Relaxed structures from a DFT study of interstitial H in amorphous In-Ga-Zn oxide (In:Ga:Zn = 1:3:2)

They can include metastable forms and reference structures, such as a clean host or a free molecule. Learned potentials proposed many of the starting structures, and made any amorphous part.

A periodic cell (Ga36HIn12O96Zn24, charge +1), relaxed in HSE06:
169
Lattice="12.8171 0 0 0 12.8171 0 0 0 12.8171" pbc="T T T"
O 12.79 0.451 0.04
Ga 3.304 10.238 0.151
O 12.495 10.782 0.425
O 2.904 12.013 0.421
O 4.937 9.419 0.535
Ga 2.873 5.041 0.699
Ga 0.018 5.119 0.689
O 11.646 6.501 0.661
O 6.329 7 0.789
Ga 9.744 0.585 0.905
Zn 4.467 7.554 0.895
O 12.594 3.263 1.004
O 6.008 12.229 0.968
In 0.314 8.923 1.138
Ga 4.33 2.674 1.223
Ga 9.385 9.052 1.184
Zn 7.798 3.334 1.632
O 2.388 9.475 1.588
Zn 6.24 10.342 1.566
O 8.305 1.341 1.658
O 4.336 4.482 1.664
O 9.008 7.292 1.669
Ga 12.531 12.167 1.7
O 1.456 5.427 1.774
O 11.055 9.088 1.996
O 8.132 10.112 1.995
Zn 2.706 0.091 2.127
Ga 6.658 0.702 2.064
O 6.047 2.491 2.3
Ga 7.316 7.022 2.324
O 10.806 12.697 2.254
O 0.772 0.642 2.607
O 3.512 1.75 2.599
Ga 0.15 2.381 2.616
O 3.845 6.933 2.599
In 10.946 6.939 2.586
O 8.867 4.316 2.935
O 0.449 7.778 2.852
O 11.723 5.073 3.008
O 4.997 10.456 3.119
O 6.529 5.536 3.156
Ga 3.186 10.125 3.2
O 0.051 11.013 3.228
Ga 4.652 5.401 3.303
Ga 2.2 7.398 3.304
O 11.242 2.27 3.365
Ga 10.504 3.914 3.642
Zn 0.712 5.12 3.705
O 2.689 11.797 3.743
O 6.127 0.387 3.794
O 7.29 8.197 3.767
Ga 8.234 9.786 3.844
O 1.091 3.246 3.897
Ga 10.84 0.558 4.011
In 11.486 9.666 4.041
Ga 5.734 2.226 4.231
Ga 7.696 4.701 4.338
O 10.475 7.773 4.373
O 2.718 8.83 4.383
Ga 5.583 11.56 4.45
In 2.849 2.427 4.517
O 4.494 3.864 4.493
O 2.274 5.978 4.511
Ga 0.933 12.166 4.494
O 9.714 10.57 4.614
O 7.263 3.008 4.934
O 7.206 10.874 4.89
O 9.373 0.693 5.073
O 12.14 0.076 5.191
O 4.883 6.474 5.178
H 4.15 7.105 5.186
O 1.87 0.879 5.446
O 10.073 4.118 5.421
Zn 6.674 7.48 5.421
O 4.701 1.564 5.755
O 7.629 5.809 5.763
O 12.773 5.773 5.752
Zn 11.551 7.36 5.867
O 12.4 9.132 5.869
Zn 1.571 9.195 5.894
In 8.93 2.404 6.14
O 4.761 11.322 6.06
In 8.66 11.832 6.079
O 1.347 11.123 6.15
Ga 1.704 6.01 6.267
In 3.071 12.347 6.423
In 4.622 4.862 6.542
Zn 12.712 1.092 6.8
O 2.564 4.449 6.877
In 11.628 4.514 6.893
O 2.17 7.623 7.005
Zn 8.907 5.605 7.114
O 6.489 8.396 7.074
O 7.62 1.05 7.172
Ga 5.852 1.778 7.191
O 11.346 2.474 7.301
Zn 5.712 10.142 7.259
Zn 12.299 10.549 7.287
O 10.648 6.514 7.447
O 5.849 3.606 7.534
O 10.249 11.191 7.629
O 7.468 10.999 7.667
O 9.009 3.62 7.846
O 1.356 1.749 8.044
O 4.584 6.327 8.207
Ga 1.699 3.526 8.309
O 12.543 12.451 8.321
Ga 3.301 7.778 8.449
O 0.194 4.581 8.465
O 3.025 12.274 8.493
O 4.024 9.494 8.577
Ga 8.867 10.276 8.563
In 6.448 7.2 8.677
O 12.296 9.077 8.715
Ga 10.315 2.696 8.85
O 7.925 5.789 8.843
Ga 10.996 7.814 8.837
O 5.607 1.105 8.862
Zn 7.166 3.966 8.901
Ga 1.359 0.151 9.128
O 9.266 8.611 9.166
Ga 10.832 12.213 9.189
In 7.686 0.655 9.335
O 9.909 0.999 9.323
Zn 4.023 0.723 9.737
O 2.788 3.754 9.784
O 2.607 6.857 9.871
Ga 3.349 10.758 9.861
O 8.889 11.566 9.903
Zn 3.952 5.339 10.01
Zn 9.485 5.607 10.02
O 7.68 2.63 10.209
O 11.234 6.601 10.201
O 10.431 3.892 10.27
Zn 12.403 4.787 10.319
O 1.548 11.299 10.319
Zn 0.245 9.804 10.359
O 11.555 11.171 10.541
O 2.268 1.059 10.646
O 6.357 7.671 10.644
O 5.65 4.76 10.749
O 4.546 11.953 10.82
O 0.172 2.867 11.014
Zn 8.336 8.452 10.987
Ga 2.019 2.848 11.203
O 3.474 9.519 11.272
O 7.132 0.171 11.353
Zn 5.468 9.187 11.448
Zn 6.212 3.017 11.495
O 8.823 6.622 11.549
Ga 1.753 7.042 11.477
Zn 9.081 3.036 11.57
Ga 8.127 11.492 11.593
O 0.764 5.449 11.786
O 7.303 9.917 11.765
O 0.686 8.496 11.877
In 6.903 5.914 11.972
Zn 10.714 7.176 12.001
Zn 1.511 12.49 11.962
Ga 5.445 0.021 12.141
Ga 10.986 10.786 12.187
O 10.06 9.128 12.256
Ga 12.14 2.096 12.421
O 5.088 1.818 12.519
O 3.234 6.553 12.533
O 10.313 1.91 12.566
O 7.664 3.965 12.641
O 9.557 11.839 12.734
O 2.801 3.31 12.793

A periodic cell (Ga36HIn12O96Zn24, charge +1), relaxed in r2SCAN:
169
Lattice="12.8171 0 0 0 12.8171 0 0 0 12.8171" pbc="T T T"
O 12.78 0.479 0.021
Ga 3.341 10.308 0.098
O 12.524 10.833 0.365
O 2.919 12.075 0.378
O 11.434 6.328 0.546
O 4.963 9.487 0.493
Ga 12.789 5.106 0.652
Ga 2.879 5.098 0.751
O 6.291 7.066 0.774
Ga 9.717 0.591 0.919
Zn 4.433 7.651 0.923
O 12.582 3.251 0.978
O 6.002 12.216 1
Ga 9.392 9.052 1.127
Ga 4.312 2.716 1.249
In 0.38 9.128 1.322
O 8.977 7.273 1.563
O 2.45 9.534 1.553
Zn 6.285 10.328 1.571
O 8.289 1.358 1.679
Zn 7.72 3.372 1.66
O 1.396 5.431 1.744
Ga 12.518 12.209 1.666
O 4.299 4.518 1.756
O 11.055 9.091 1.959
O 8.158 10.083 2.011
Zn 2.696 0.111 2.094
Ga 6.642 0.706 2.088
O 10.785 12.653 2.246
O 6.009 2.48 2.304
Ga 7.295 7.01 2.313
In 10.947 6.931 2.513
O 0.749 0.64 2.612
O 3.431 1.78 2.576
Ga 0.109 2.383 2.599
O 3.825 6.983 2.579
O 0.443 7.744 2.842
O 8.839 4.311 2.944
O 11.694 5.061 2.979
O 6.531 5.49 3.086
O 5.026 10.426 3.11
O 0.102 10.943 3.131
Ga 3.214 10.15 3.202
O 11.188 2.239 3.316
Ga 4.624 5.479 3.436
Ga 2.216 7.405 3.353
Ga 10.478 3.898 3.624
Zn 0.667 5.145 3.677
O 2.713 11.837 3.718
O 6.093 0.384 3.822
O 7.284 8.146 3.781
O 0.971 3.256 3.929
Ga 8.235 9.729 3.874
Ga 10.807 0.534 4.001
In 11.468 9.678 4.04
Ga 5.679 2.208 4.276
O 10.48 7.767 4.323
Ga 7.659 4.719 4.353
O 2.279 5.909 4.446
O 2.614 8.9 4.355
In 2.765 2.473 4.498
O 4.465 3.729 4.507
Ga 5.578 11.535 4.459
Ga 0.949 12.143 4.467
O 9.703 10.571 4.624
O 7.201 10.847 4.899
O 7.221 3.01 4.956
O 9.341 0.694 5.058
O 4.891 6.308 5.139
O 12.113 12.802 5.155
O 1.797 0.904 5.429
O 10.093 4.099 5.415
Zn 6.478 7.394 5.384
O 12.808 5.804 5.735
O 7.663 5.814 5.794
Zn 11.565 7.356 5.822
O 4.665 1.438 5.862
Zn 1.588 9.23 5.94
O 12.395 9.152 5.866
O 4.715 11.242 6.037
In 8.913 2.413 6.142
O 1.379 11.16 6.141
In 8.622 11.845 6.096
Ga 1.775 6.02 6.217
In 3.129 12.454 6.404
In 4.684 4.853 6.53
Zn 12.746 1.079 6.733
In 11.659 4.498 6.842
O 2.578 4.443 6.868
O 2.156 7.638 7.003
O 6.534 8.387 7.032
O 7.628 1.027 7.192
Zn 8.92 5.613 7.158
Zn 5.693 10.102 7.242
Zn 12.302 10.588 7.244
Ga 5.844 1.745 7.25
O 11.364 2.44 7.286
O 10.655 6.534 7.415
O 5.856 3.572 7.596
O 10.216 11.194 7.633
O 7.418 11.005 7.703
O 9.021 3.627 7.864
O 1.375 1.736 8.02
O 4.623 6.332 8.237
Ga 1.701 3.523 8.282
O 12.554 12.438 8.277
Ga 3.333 7.767 8.413
O 0.178 4.561 8.458
O 3.053 12.266 8.493
O 4.068 9.48 8.575
Ga 8.83 10.276 8.58
In 6.513 7.211 8.656
O 12.266 9.108 8.694
Ga 10.347 2.708 8.849
Ga 10.974 7.826 8.779
O 5.624 1.072 8.931
Zn 7.197 3.971 8.921
O 7.999 5.793 8.966
Ga 1.375 0.15 9.097
O 9.234 8.599 9.184
Ga 10.839 12.232 9.154
O 9.924 1.011 9.342
In 7.702 0.633 9.366
Zn 4.032 0.696 9.784
O 2.775 3.752 9.768
O 2.597 6.868 9.845
Ga 3.363 10.73 9.841
Zn 3.925 5.325 9.94
O 8.879 11.557 9.935
Zn 9.552 5.618 10.147
O 7.682 2.624 10.232
O 11.222 6.658 10.191
O 10.456 3.885 10.308
Zn 12.424 4.764 10.306
Zn 0.237 9.863 10.289
O 1.558 11.297 10.312
O 11.575 11.226 10.522
O 2.279 1.058 10.645
O 5.585 4.694 10.714
O 6.42 7.66 10.652
O 4.557 11.886 10.854
O 0.19 2.877 11.002
Zn 8.424 8.451 11.033
Ga 2.045 2.854 11.21
O 3.427 9.466 11.261
O 7.118 0.168 11.4
Zn 5.493 9.152 11.447
Zn 6.18 2.957 11.479
Ga 1.792 7.076 11.467
Zn 9.046 3.038 11.598
Ga 8.105 11.482 11.626
O 8.745 6.556 11.721
O 0.722 5.523 11.752
O 7.356 9.869 11.846
Zn 11.547 7.532 11.884
O 0.542 8.454 11.874
Zn 1.485 12.506 11.942
In 6.697 5.879 11.982
Ga 5.417 0.011 12.179
O 10.151 9.101 12.2
Ga 10.989 10.818 12.158
Ga 12.11 2.113 12.386
O 5.044 1.809 12.527
O 3.244 6.599 12.544
O 10.285 1.904 12.558
O 7.599 3.975 12.649
H 9.137 6.526 12.623
O 2.824 3.377 12.783
O 9.552 11.825 12.753

A periodic cell (Ga36HIn12O96Zn24, charge +1), relaxed in HSE06:
169
Lattice="12.8171 0 0 0 12.8171 0 0 0 12.8171" pbc="T T T"
O 12.77 0.465 0.015
Ga 3.35 10.301 0.101
O 12.503 10.826 0.387
O 2.901 12.055 0.367
O 4.965 9.472 0.494
O 11.436 6.318 0.557
Ga 12.785 5.094 0.655
Ga 2.876 5.089 0.757
O 6.295 7.051 0.789
Ga 9.707 0.588 0.918
Zn 4.435 7.638 0.938
O 12.566 3.243 0.977
O 5.998 12.227 0.988
Ga 9.404 9.032 1.139
Ga 4.318 2.714 1.236
In 0.388 9.131 1.322
O 8.985 7.26 1.579
O 2.45 9.535 1.55
Zn 6.277 10.342 1.564
O 8.275 1.347 1.671
Zn 7.72 3.364 1.66
O 1.391 5.393 1.744
Ga 12.502 12.206 1.675
O 4.293 4.507 1.759
O 11.065 9.076 1.964
O 8.157 10.059 1.998
Zn 2.675 0.097 2.076
Ga 6.625 0.715 2.082
O 6.004 2.483 2.31
Ga 7.302 7.004 2.321
O 10.774 12.666 2.252
O 3.42 1.766 2.53
In 10.965 6.927 2.512
O 0.736 0.64 2.6
Ga 0.098 2.38 2.593
O 3.826 6.96 2.594
O 0.469 7.734 2.809
O 8.842 4.289 2.954
O 11.691 5.062 2.994
O 6.541 5.482 3.087
O 5.019 10.435 3.105
O 0.078 10.951 3.149
Ga 3.213 10.146 3.197
O 11.187 2.243 3.318
Ga 4.638 5.457 3.434
Ga 2.224 7.402 3.361
Ga 10.48 3.899 3.631
Zn 0.675 5.131 3.676
O 2.696 11.825 3.694
O 6.066 0.389 3.805
O 7.281 8.145 3.781
O 0.98 3.242 3.91
Ga 8.221 9.728 3.859
Ga 10.817 0.548 4.007
In 11.464 9.668 4.039
Ga 5.687 2.2 4.298
O 10.514 7.758 4.313
In 2.764 2.44 4.432
Ga 7.663 4.706 4.351
O 2.617 8.901 4.35
Ga 5.574 11.541 4.449
O 4.445 3.694 4.507
O 2.258 5.924 4.465
Ga 0.956 12.141 4.475
O 9.697 10.534 4.628
O 7.213 10.888 4.848
O 7.229 3.004 4.965
O 9.365 0.686 5.088
O 4.91 6.253 5.142
O 12.133 0.018 5.152
O 1.848 0.894 5.408
O 10.109 4.069 5.422
Zn 6.486 7.367 5.386
O 7.712 5.824 5.761
O 12.8 5.791 5.758
Zn 11.576 7.358 5.827
O 4.71 1.418 5.881
Zn 1.592 9.237 5.935
O 12.399 9.161 5.857
O 4.714 11.233 6.022
In 8.915 2.409 6.149
O 1.388 11.169 6.141
In 8.644 11.82 6.074
Ga 1.759 6.029 6.231
In 3.143 12.45 6.403
In 4.647 4.832 6.54
Zn 12.729 1.081 6.752
O 2.567 4.471 6.897
In 11.65 4.498 6.851
O 2.147 7.643 7.014
O 6.49 8.347 7.045
O 7.646 1.049 7.226
Zn 8.925 5.636 7.156
Zn 5.694 10.083 7.223
Zn 12.296 10.583 7.25
Ga 5.864 1.752 7.266
O 11.366 2.453 7.308
O 10.66 6.546 7.423
O 5.859 3.585 7.585
O 7.454 10.954 7.631
O 10.234 11.207 7.638
O 9.038 3.636 7.857
O 1.374 1.742 8.007
O 4.598 6.328 8.247
Ga 1.687 3.525 8.284
O 12.558 12.447 8.295
Ga 3.318 7.771 8.425
O 0.162 4.551 8.463
O 3.058 12.279 8.483
O 4.051 9.482 8.58
Ga 8.846 10.289 8.568
In 6.477 7.19 8.67
O 12.274 9.105 8.692
Ga 10.976 7.837 8.785
Ga 10.348 2.716 8.859
Zn 7.226 3.969 8.888
O 5.642 1.106 8.954
O 7.99 5.806 8.952
Ga 1.384 0.16 9.088
O 9.252 8.624 9.187
Ga 10.844 12.243 9.159
In 7.72 0.677 9.383
O 9.94 1.023 9.364
Zn 4.036 0.696 9.771
O 2.756 3.754 9.768
Ga 3.365 10.741 9.843
Zn 3.907 5.326 9.949
O 2.591 6.886 9.867
O 8.851 11.585 9.902
Zn 9.546 5.636 10.142
O 7.694 2.654 10.234
O 11.211 6.674 10.195
O 10.447 3.9 10.308
Zn 12.416 4.758 10.31
Zn 0.232 9.873 10.287
O 1.561 11.301 10.296
O 11.546 11.209 10.525
O 2.27 1.064 10.632
O 6.422 7.662 10.65
O 5.563 4.725 10.755
O 4.56 11.907 10.85
O 0.185 2.873 11.018
Zn 8.421 8.46 11.023
Ga 2.037 2.854 11.208
O 3.445 9.488 11.26
O 7.133 0.184 11.398
Zn 5.497 9.165 11.441
Zn 6.187 2.99 11.476
Ga 1.778 7.07 11.483
Zn 9.055 3.057 11.613
Ga 8.112 11.495 11.604
O 8.735 6.563 11.724
O 0.704 5.526 11.757
O 7.351 9.891 11.804
Zn 11.548 7.522 11.896
O 0.537 8.453 11.887
Zn 1.486 12.511 11.931
In 6.699 5.892 11.992
Ga 5.435 0.027 12.165
O 10.144 9.101 12.216
Ga 10.981 10.813 12.168
Ga 12.105 2.099 12.392
O 5.06 1.82 12.521
O 10.283 1.9 12.566
H 9.126 6.531 12.621
O 3.217 6.602 12.569
O 7.606 3.992 12.655
O 9.548 11.832 12.741
O 2.829 3.381 12.77

A periodic cell (Ga36HIn12O96Zn24, charge +1), relaxed in r2SCAN:
169
Lattice="12.8171 0 0 0 12.8171 0 0 0 12.8171" pbc="T T T"
O 12.81 0.442 0.033
O 2.824 3.355 0.002
Ga 3.281 10.245 0.122
O 12.506 10.749 0.374
O 2.931 12.041 0.387
O 4.923 9.444 0.497
Ga 0.021 5.121 0.68
O 11.713 6.576 0.686
Ga 2.9 5.084 0.767
O 6.339 7.069 0.771
Ga 9.736 0.542 0.915
Zn 4.466 7.589 0.898
O 12.568 3.262 0.994
O 5.996 12.204 0.987
In 0.301 8.87 1.146
Ga 4.338 2.713 1.242
Ga 9.372 9.053 1.185
Zn 7.763 3.319 1.645
O 2.361 9.513 1.572
Zn 6.241 10.307 1.562
O 8.306 1.305 1.68
O 9.021 7.275 1.663
Ga 12.545 12.14 1.661
O 4.325 4.513 1.764
O 1.434 5.443 1.781
O 11.046 9.102 1.992
O 8.125 10.108 2.008
Zn 2.725 0.122 2.071
Ga 6.65 0.676 2.085
O 10.815 12.636 2.249
O 6.031 2.462 2.295
Ga 7.316 7.014 2.323
O 0.752 0.64 2.63
O 3.447 1.789 2.578
Ga 0.112 2.387 2.612
In 10.936 6.942 2.626
O 3.817 6.987 2.577
O 0.433 7.785 2.922
O 8.853 4.247 2.953
O 11.684 5.053 2.994
O 6.541 5.49 3.068
O 4.985 10.416 3.099
Ga 3.159 10.167 3.183
O 0.11 11.006 3.192
O 11.225 2.207 3.39
Ga 4.642 5.496 3.427
Ga 2.224 7.451 3.374
Ga 10.491 3.869 3.652
Zn 0.665 5.199 3.698
O 2.751 11.881 3.718
O 6.079 0.372 3.816
O 7.283 8.17 3.778
O 0.972 3.3 3.919
Ga 8.237 9.752 3.871
Ga 10.817 0.48 4.017
In 11.501 9.693 4.019
Ga 5.669 2.199 4.251
Ga 7.649 4.695 4.323
O 10.481 7.825 4.408
O 2.63 8.934 4.4
Ga 5.546 11.518 4.442
Ga 0.982 12.23 4.416
In 2.766 2.521 4.473
O 4.473 3.743 4.501
O 2.266 5.968 4.492
O 9.715 10.619 4.595
O 7.181 10.85 4.889
O 9.345 0.701 5.048
O 7.205 2.997 4.956
O 4.898 6.325 5.13
O 12.093 12.737 5.253
O 1.765 0.974 5.423
O 10.101 4.109 5.436
Zn 6.494 7.403 5.373
O 7.686 5.822 5.729
O 12.784 5.883 5.764
O 4.644 1.446 5.85
Zn 11.558 7.456 5.91
Zn 1.559 9.313 5.938
O 12.363 9.286 5.949
O 4.718 11.273 6.047
In 8.905 2.414 6.127
O 1.401 11.25 6.105
In 8.585 11.869 6.079
Ga 1.75 6.086 6.252
In 3.153 12.526 6.392
In 4.668 4.875 6.522
Zn 0.022 1.216 6.736
Zn 12.224 11.12 6.776
O 2.567 4.512 6.885
In 11.674 4.535 6.862
O 6.529 8.392 7.023
Zn 8.912 5.565 7.099
O 2.01 7.714 7.115
O 7.625 1.008 7.165
Ga 5.847 1.75 7.225
Zn 5.701 10.109 7.224
O 11.413 2.477 7.284
O 10.648 6.508 7.441
O 5.836 3.575 7.569
O 10.268 11.234 7.596
O 7.46 10.975 7.687
O 9.019 3.589 7.864
O 1.454 1.804 8.033
O 4.585 6.355 8.219
Ga 1.733 3.597 8.321
H 0.361 8.283 8.331
O 12.561 12.546 8.294
Ga 3.326 7.797 8.441
O 0.192 4.607 8.486
Ga 8.897 10.277 8.544
O 3.063 12.317 8.478
In 6.474 7.213 8.644
O 4.056 9.51 8.556
Ga 10.363 2.674 8.83
O 7.943 5.775 8.837
O 5.642 1.083 8.906
Zn 7.14 3.964 8.931
Ga 10.926 7.671 8.895
O 12.484 8.728 8.851
Ga 1.397 0.201 9.103
O 9.332 8.627 9.193
Ga 10.877 12.199 9.174
O 9.949 0.983 9.339
In 7.718 0.634 9.352
Zn 4.047 0.761 9.775
O 2.805 3.8 9.81
Ga 3.382 10.791 9.824
O 2.596 6.868 9.854
O 8.916 11.55 9.905
Zn 3.973 5.373 10.01
Zn 9.431 5.497 10.074
O 7.682 2.617 10.22
O 10.44 3.83 10.297
Zn 12.386 4.749 10.338
O 11.185 6.5 10.269
O 1.564 11.342 10.295
O 11.554 11.005 10.447
Zn 0.354 9.815 10.457
O 6.354 7.665 10.63
O 2.301 1.097 10.652
O 5.665 4.732 10.716
O 4.572 11.95 10.814
O 0.186 2.846 11.008
Zn 8.321 8.43 11.004
Ga 2.041 2.892 11.229
O 3.446 9.527 11.232
O 7.158 0.171 11.391
Zn 5.447 9.178 11.42
Zn 6.2 2.984 11.493
Ga 1.771 7.014 11.476
Zn 9.065 2.982 11.588
O 8.795 6.592 11.559
Ga 8.129 11.469 11.595
O 0.767 5.427 11.777
O 7.293 9.899 11.767
O 0.723 8.48 11.886
Zn 1.546 12.534 11.94
In 6.863 5.896 11.992
Zn 10.653 7.114 12.059
Ga 10.991 10.727 12.141
Ga 5.449 0.012 12.16
O 10.039 9.086 12.246
Ga 12.132 2.085 12.409
O 5.068 1.812 12.52
O 3.269 6.545 12.518
O 10.308 1.871 12.573
O 7.647 3.939 12.649
O 9.588 11.805 12.708

A periodic cell (Ga36HIn12O96Zn24, charge +1), relaxed in HSE06:
169
Lattice="12.8171 0 0 0 12.8171 0 0 0 12.8171" pbc="T T T"
O 0 0.446 0.041
Ga 3.306 10.253 0.122
O 12.484 10.767 0.384
O 2.919 12.033 0.377
O 4.935 9.435 0.496
Ga 0.021 5.097 0.669
O 11.63 6.458 0.679
Ga 2.898 5.079 0.773
O 6.344 7.054 0.78
Ga 9.723 0.541 0.911
Zn 4.473 7.582 0.916
O 12.554 3.248 1.007
O 5.996 12.218 0.973
Ga 4.341 2.713 1.232
In 0.333 8.931 1.163
Ga 9.384 9.038 1.196
Zn 7.766 3.318 1.646
O 2.383 9.53 1.57
Zn 6.241 10.325 1.556
O 8.292 1.3 1.67
O 9.026 7.276 1.686
Ga 12.525 12.155 1.668
O 4.317 4.502 1.769
O 1.425 5.398 1.778
O 11.066 9.084 1.983
O 8.13 10.092 2.001
Zn 2.706 0.109 2.058
Ga 6.634 0.689 2.077
O 6.027 2.467 2.3
Ga 7.321 7.013 2.329
O 10.803 12.659 2.256
O 3.438 1.775 2.539
O 0.738 0.639 2.637
Ga 0.102 2.386 2.62
In 10.962 6.932 2.607
O 3.819 6.965 2.59
O 0.463 7.768 2.861
O 8.859 4.226 2.967
O 11.687 5.059 3.054
O 6.551 5.483 3.066
O 4.986 10.431 3.095
Ga 3.169 10.164 3.186
O 0.082 11.009 3.195
O 11.228 2.216 3.411
Ga 4.657 5.474 3.424
Ga 2.231 7.444 3.376
Ga 10.492 3.874 3.676
Zn 0.685 5.176 3.696
O 2.734 11.869 3.7
O 6.057 0.381 3.799
O 7.266 8.175 3.776
O 0.988 3.281 3.916
Ga 8.217 9.753 3.859
Ga 10.825 0.496 4.026
In 11.485 9.688 4.014
Ga 5.676 2.196 4.266
Ga 7.654 4.688 4.319
In 2.77 2.479 4.422
O 10.517 7.814 4.381
O 2.623 8.933 4.391
Ga 5.544 11.532 4.436
Ga 0.983 12.223 4.417
O 4.454 3.708 4.503
O 2.246 5.987 4.513
O 9.703 10.585 4.6
O 7.189 10.89 4.851
O 7.208 2.997 4.963
O 9.365 0.693 5.08
O 4.917 6.269 5.13
O 12.105 12.751 5.253
O 1.799 0.959 5.413
Zn 6.497 7.38 5.374
O 10.104 4.083 5.459
O 7.73 5.836 5.695
O 12.78 5.878 5.797
O 4.674 1.42 5.862
Zn 11.56 7.452 5.902
Zn 1.559 9.312 5.936
O 12.362 9.292 5.933
O 4.713 11.263 6.032
In 8.893 2.408 6.134
O 1.407 11.252 6.101
In 8.6 11.85 6.063
Ga 1.737 6.096 6.269
In 3.159 12.516 6.391
In 4.634 4.854 6.529
Zn 0.017 1.219 6.746
Zn 12.231 11.122 6.771
O 2.559 4.538 6.913
In 11.672 4.538 6.875
O 6.482 8.358 7.03
Zn 8.916 5.57 7.091
O 2.003 7.72 7.131
O 7.632 1.015 7.187
Ga 5.854 1.748 7.236
Zn 5.701 10.095 7.21
O 11.428 2.497 7.309
O 10.648 6.516 7.443
O 5.832 3.577 7.556
O 7.493 10.925 7.625
O 10.286 11.242 7.599
O 9.022 3.581 7.861
O 1.454 1.811 8.025
O 4.565 6.351 8.226
Ga 1.722 3.6 8.325
H 0.368 8.282 8.341
O 12.568 12.551 8.302
O 0.184 4.605 8.493
Ga 3.318 7.801 8.455
Ga 8.915 10.286 8.533
O 3.064 12.326 8.469
In 6.45 7.189 8.647
O 4.04 9.514 8.564
Ga 10.364 2.679 8.837
O 7.934 5.775 8.82
O 5.655 1.109 8.924
Zn 7.16 3.953 8.9
Ga 10.929 7.678 8.893
O 12.49 8.722 8.857
Ga 1.404 0.21 9.095
O 9.349 8.644 9.188
Ga 10.884 12.208 9.171
O 9.961 0.99 9.347
In 7.731 0.672 9.364
Zn 4.046 0.758 9.763
O 2.792 3.801 9.811
Ga 3.382 10.797 9.828
O 2.6 6.892 9.882
O 8.896 11.57 9.877
Zn 3.959 5.373 10.017
Zn 9.426 5.51 10.062
O 7.692 2.638 10.224
O 10.433 3.84 10.292
Zn 12.383 4.759 10.341
O 11.173 6.51 10.264
O 1.567 11.342 10.283
Zn 0.347 9.822 10.461
O 11.541 11.012 10.454
O 2.287 1.103 10.638
O 6.356 7.67 10.616
O 5.652 4.759 10.747
O 4.567 11.967 10.816
O 0.184 2.857 11.035
Zn 8.318 8.434 10.985
Ga 2.035 2.894 11.227
O 3.46 9.546 11.236
O 7.165 0.177 11.38
Zn 5.456 9.182 11.415
Zn 6.21 3.014 11.494
O 8.779 6.596 11.547
Ga 1.766 7.024 11.498
Zn 9.077 3.003 11.6
Ga 8.133 11.476 11.572
O 7.296 9.912 11.733
O 0.762 5.442 11.779
O 0.718 8.49 11.912
Zn 1.546 12.538 11.93
In 6.865 5.907 11.996
Ga 5.463 0.03 12.146
Zn 10.639 7.107 12.059
Ga 10.979 10.724 12.145
O 10.036 9.085 12.256
Ga 12.129 2.078 12.421
O 5.084 1.824 12.516
O 3.249 6.555 12.548
O 10.308 1.863 12.575
O 7.657 3.955 12.654
O 9.581 11.81 12.698
O 2.834 3.362 12.804
